Relaxed structures: Fm-3m BaTe(100) on P-421m BaTe3(001)

5 cells of BaTe(100) on 2 of BaTe3(001), with [031] along [110]; the film is strained by +1.6% and +1.6% in the plane and −0.2% along its normal. The learned potential PET-MAD placed the film on the substrate, for up to three pairs of terminations. DFT then relaxed up to 6 Å on each side of the interface, with the rest of the substrate held and the rest of the film rigid, and the same atoms of each slab alone.

The interface (50 Ba and 90 Te atoms), relaxed in r2SCAN+rVV10:
140
Lattice="7.9709 7.9709 0 -7.9709 7.9709 0 0 0 56" pbc="T T F"
Te -1.604 2.402 6.81
Te 1.576 5.581 6.811
Te -1.604 10.373 6.81
Te 1.576 13.551 6.811
Te -0.013 3.99 8.461
Te -0.013 11.961 8.461
Ba -0.004 0.017 8.895
Ba -3.996 4.002 8.896
Ba 3.975 4.002 8.896
Ba -0.004 7.987 8.895
Te -3.98 7.982 9.666
Te 3.991 7.982 9.666
Te -1.648 2.346 11.202
Te 1.638 5.632 11.2
Te -2.316 6.306 11.157
Te 5.655 6.306 11.157
Te -5.657 9.646 11.159
Te 2.314 9.646 11.159
Te -1.648 10.317 11.202
Te 1.638 13.603 11.2
Te 0 3.985 12.825
Te 0 11.956 12.825
Ba 0 0 13.363
Ba -3.985 3.985 13.363
Ba 3.985 3.985 13.363
Ba 0 7.971 13.363
Te -3.985 7.971 13.9
Te 3.985 7.971 13.9
Te -1.601 2.385 15.592
Te 1.601 5.586 15.592
Te -2.385 6.37 15.56
Te 5.586 6.37 15.56
Te -5.586 9.572 15.56
Te 2.385 9.572 15.56
Te -1.601 10.356 15.592
Te 1.601 13.557 15.592
Te 0 3.985 17.252
Te 0 11.956 17.252
Ba 0 0 17.789
Ba -3.985 3.985 17.789
Ba 3.985 3.985 17.789
Ba 0 7.971 17.789
Te -3.985 7.971 18.326
Te 3.985 7.971 18.326
Te -1.601 2.385 20.018
Te 1.601 5.586 20.018
Te -2.385 6.37 19.986
Te 5.586 6.37 19.986
Te -5.586 9.572 19.986
Te 2.385 9.572 19.986
Te -1.601 10.356 20.018
Te 1.601 13.557 20.018
Te 0 3.985 21.678
Te 0 11.956 21.678
Ba 0 0 22.215
Ba -3.985 3.985 22.215
Ba 3.985 3.985 22.215
Ba 0 7.971 22.215
Te -3.985 7.971 22.753
Te 3.985 7.971 22.753
Te -2.409 6.261 24.342
Te 5.666 6.403 24.335
Te -5.561 9.683 24.306
Te 2.321 9.53 24.425
Te 1.627 13.593 24.49
Te -1.645 2.334 24.601
Te 1.624 5.649 24.584
Te -1.65 10.268 24.552
Te 0.022 11.927 26.026
Te -0.009 3.994 26.101
Ba 4.142 4.26 26.711
Ba 3.827 11.8 26.739
Ba -0.388 7.791 26.839
Ba -7.504 8.181 26.771
Te -4.033 7.76 27.066
Te 3.938 8.065 27.175
Te 5.925 6.604 28.527
Te -4.967 9.768 28.884
Te 2.057 9.343 28.969
Te -2.618 6.113 29.112
Te 0.023 10.192 31.602
Te 3.246 3.864 31.704
Te -6.309 6.83 31.747
Ba 1.818 7.077 31.744
Ba -3.154 8.523 31.664
Ba 3.335 11.727 31.686
Ba 0.209 2.036 31.757
Te -1.299 5.237 31.774
Ba -1.536 13.411 31.796
Te 4.972 8.659 31.898
Te 0.134 2.186 35.213
Ba 3.289 3.776 35.197
Ba -1.491 5.367 35.223
Ba -6.27 6.943 35.198
Te 1.688 6.981 35.203
Te -3.081 8.553 35.175
Ba 0.102 10.157 35.166
Te 3.291 11.75 35.189
Te -1.503 13.325 35.242
Ba 4.9 8.575 35.254
Ba 0.104 2.183 38.704
Te 3.292 3.777 38.704
Te -1.49 5.371 38.704
Te -6.273 6.965 38.704
Ba 1.698 6.965 38.704
Ba -3.084 8.56 38.704
Te 4.887 8.56 38.704
Te 0.104 10.154 38.704
Ba 3.292 11.748 38.704
Ba -1.49 13.342 38.704
Te 0.104 2.183 42.209
Ba 3.292 3.777 42.209
Ba -1.49 5.371 42.209
Ba -6.273 6.965 42.209
Te 1.698 6.965 42.209
Te -3.084 8.56 42.209
Ba 4.887 8.56 42.209
Ba 0.104 10.154 42.209
Te 3.292 11.748 42.209
Te -1.49 13.342 42.209
Ba 0.112 2.186 45.72
Te 3.296 3.782 45.698
Te -1.486 5.376 45.698
Te -6.269 6.97 45.698
Ba 1.706 6.968 45.72
Ba -3.076 8.562 45.72
Te 4.89 8.564 45.698
Te 0.108 10.158 45.698
Ba 3.3 11.751 45.72
Ba -1.482 13.345 45.72
Ba 3.3 3.775 49.104
Ba -1.482 5.369 49.104
Ba -6.265 6.963 49.104
Ba 4.894 8.557 49.104
Ba 0.112 10.152 49.104
Te 0.111 2.184 49.183
Te 1.705 6.967 49.183
Te -3.078 8.561 49.183
Te 3.299 11.749 49.183
Te -1.483 13.343 49.183

The strained slab of Fm-3m BaTe(100) alone (30 Ba and 30 Te atoms), relaxed in r2SCAN+rVV10:
60
Lattice="7.9709 7.9709 0 -7.9709 7.9709 0 0 0 30.72" pbc="T T F"
Te 3.292 3.775 6.633
Te -1.49 5.368 6.633
Te -6.275 6.964 6.633
Te 4.883 8.557 6.631
Te 0.102 10.151 6.633
Ba 0.105 2.174 6.712
Ba 1.702 6.959 6.712
Ba -3.082 8.552 6.713
Ba 3.295 11.74 6.713
Ba -1.491 13.336 6.712
Te 0.097 2.183 10.119
Ba 3.286 3.77 10.099
Ba -1.496 5.367 10.097
Ba -6.277 6.959 10.098
Te 1.692 6.964 10.12
Te -3.09 8.559 10.119
Ba 4.881 8.554 10.101
Ba 0.098 10.149 10.098
Te 3.287 11.748 10.119
Te -1.497 13.342 10.12
Ba 0.094 2.179 13.61
Te 3.283 3.773 13.61
Te -1.5 5.367 13.61
Te -6.282 6.962 13.61
Ba 1.688 6.962 13.61
Ba -3.094 8.556 13.61
Te 4.877 8.556 13.61
Te 0.094 10.15 13.61
Ba 3.283 11.744 13.61
Ba -1.5 13.338 13.61
Te 0.094 2.179 17.115
Ba 3.283 3.773 17.115
Ba -1.5 5.367 17.115
Ba -6.282 6.962 17.115
Te 1.688 6.962 17.115
Te -3.094 8.556 17.115
Ba 4.877 8.556 17.115
Ba 0.094 10.15 17.115
Te 3.283 11.744 17.115
Te -1.5 13.338 17.115
Ba 0.102 2.182 20.626
Te 3.286 3.778 20.605
Te -1.496 5.372 20.605
Te -6.279 6.966 20.605
Ba 1.696 6.965 20.626
Ba -3.086 8.559 20.626
Te 4.881 8.56 20.605
Te 0.098 10.155 20.605
Ba 3.291 11.747 20.626
Ba -1.492 13.341 20.626
Ba 3.291 3.771 24.01
Ba -1.492 5.365 24.01
Ba -6.274 6.959 24.01
Ba 4.885 8.554 24.01
Ba 0.102 10.148 24.01
Te 0.101 2.18 24.089
Te 1.695 6.963 24.089
Te -3.087 8.557 24.089
Te 3.289 11.745 24.089
Te -1.493 13.34 24.089
